Relaxed crystal structures

Fe53As (R32), relaxed in r2SCAN:
{"group": "R32", "cell": {"a": 13.425, "c": 12.718}, "sites": [["Fe", "6c", 0, 0, 0.1138], ["Fe", "9d", 0.1971, 0, 0], ["Fe", "9d", 0.5153, 0, 0], ["Fe", "9d", 0.8355, 0, 0], ["Fe", "9e", 0.3265, 0, 0.5], ["Fe", "9e", 0.6654, 0, 0.5], ["Fe", "18f", 0.0246, 0.9093, 0.3227], ["Fe", "18f", 0.0279, 0.2483, 0.6686], ["Fe", "18f", 0.0388, 0.5956, 0.3346], ["Fe", "18f", 0.1042, 0.5533, 0.829], ["Fe", "18f", 0.1063, 0.2225, 0.8358], ["Fe", "18f", 0.1068, 0.8897, 0.4996], ["As", "3b", 0, 0, 0.5]]}

MnFe53 (R32), relaxed in r2SCAN:
{"group": "R32", "cell": {"a": 13.34, "c": 12.891}, "sites": [["Mn", "3a", 0, 0, 0], ["Fe", "6c", 0, 0, 0.3279], ["Fe", "9d", 0.367, 0, 0], ["Fe", "9d", 0.6861, 0, 0], ["Fe", "9e", 0.2243, 0, 0.5], ["Fe", "9e", 0.565, 0, 0.5], ["Fe", "9e", 0.8929, 0, 0.5], ["Fe", "18f", 0.0063, 0.2255, 0.8332], ["Fe", "18f", 0.0063, 0.8846, 0.1601], ["Fe", "18f", 0.0083, 0.5551, 0.1667], ["Fe", "18f", 0.085, 0.8634, 0.3304], ["Fe", "18f", 0.0908, 0.532, 0.6667], ["Fe", "18f", 0.0922, 0.212, 0.6677]]}

Fe53P (R32), relaxed in r2SCAN:
{"group": "R32", "cell": {"a": 13.403, "c": 12.678}, "sites": [["Fe", "6c", 0, 0, 0.1141], ["Fe", "9d", 0.1967, 0, 0], ["Fe", "9d", 0.5147, 0, 0], ["Fe", "9d", 0.835, 0, 0], ["Fe", "9e", 0.3263, 0, 0.5], ["Fe", "9e", 0.6664, 0, 0.5], ["Fe", "18f", 0.0256, 0.9106, 0.3258], ["Fe", "18f", 0.0283, 0.249, 0.6689], ["Fe", "18f", 0.0396, 0.5965, 0.335], ["Fe", "18f", 0.1035, 0.5531, 0.8296], ["Fe", "18f", 0.1053, 0.8923, 0.5007], ["Fe", "18f", 0.1065, 0.2222, 0.8355], ["P", "3b", 0, 0, 0.5]]}

Fe53Ni (R32), relaxed in r2SCAN:
{"group": "R32", "cell": {"a": 13.398, "c": 12.705}, "sites": [["Fe", "6c", 0, 0, 0.114], ["Fe", "9d", 0.1973, 0, 0], ["Fe", "9d", 0.5151, 0, 0], ["Fe", "9d", 0.8356, 0, 0], ["Fe", "9e", 0.3269, 0, 0.5], ["Fe", "9e", 0.6652, 0, 0.5], ["Fe", "18f", 0.0249, 0.911, 0.3256], ["Fe", "18f", 0.0278, 0.248, 0.6687], ["Fe", "18f", 0.039, 0.5958, 0.3345], ["Fe", "18f", 0.1037, 0.5532, 0.8296], ["Fe", "18f", 0.1064, 0.2222, 0.8355], ["Fe", "18f", 0.1068, 0.8914, 0.5013], ["Ni", "3b", 0, 0, 0.5]]}

Fe53Rh (R32), relaxed in r2SCAN:
{"group": "R32", "cell": {"a": 13.305, "c": 12.921}, "sites": [["Fe", "6c", 0, 0, 0.1733], ["Fe", "9d", 0.2237, 0, 0], ["Fe", "9d", 0.5653, 0, 0], ["Fe", "9d", 0.8928, 0, 0], ["Fe", "9e", 0.363, 0, 0.5], ["Fe", "9e", 0.687, 0, 0.5], ["Fe", "18f", 0.0067, 0.2269, 0.3326], ["Fe", "18f", 0.0076, 0.5545, 0.6666], ["Fe", "18f", 0.0076, 0.8865, 0.6611], ["Fe", "18f", 0.0863, 0.8643, 0.831], ["Fe", "18f", 0.0938, 0.2145, 0.1674], ["Fe", "18f", 0.0987, 0.5375, 0.166], ["Rh", "3b", 0, 0, 0.5]]}

Fe53Au (R32), relaxed in r2SCAN:
{"group": "R32", "cell": {"a": 13.33, "c": 12.945}, "sites": [["Fe", "6c", 0, 0, 0.1716], ["Fe", "9d", 0.2245, 0, 0], ["Fe", "9d", 0.5652, 0, 0], ["Fe", "9d", 0.8929, 0, 0], ["Fe", "9e", 0.3633, 0, 0.5], ["Fe", "9e", 0.6864, 0, 0.5], ["Fe", "18f", 0.0068, 0.2265, 0.3319], ["Fe", "18f", 0.0068, 0.8842, 0.6635], ["Fe", "18f", 0.0078, 0.5548, 0.6669], ["Fe", "18f", 0.0868, 0.8642, 0.8316], ["Fe", "18f", 0.0927, 0.2122, 0.1671], ["Fe", "18f", 0.0934, 0.5334, 0.1664], ["Au", "3b", 0, 0, 0.5]]}

Fe53Bi (R32), relaxed in r2SCAN:
{"group": "R32", "cell": {"a": 13.434, "c": 12.924}, "sites": [["Fe", "6c", 0, 0, 0.1697], ["Fe", "9d", 0.2238, 0, 0], ["Fe", "9d", 0.5631, 0, 0], ["Fe", "9d", 0.8928, 0, 0], ["Fe", "9e", 0.3703, 0, 0.5], ["Fe", "9e", 0.6862, 0, 0.5], ["Fe", "18f", 0.0052, 0.2268, 0.3315], ["Fe", "18f", 0.0067, 0.8817, 0.6657], ["Fe", "18f", 0.0082, 0.5559, 0.6675], ["Fe", "18f", 0.0795, 0.5218, 0.1661], ["Fe", "18f", 0.0838, 0.8615, 0.832], ["Fe", "18f", 0.0885, 0.2071, 0.167], ["Bi", "3b", 0, 0, 0.5]]}
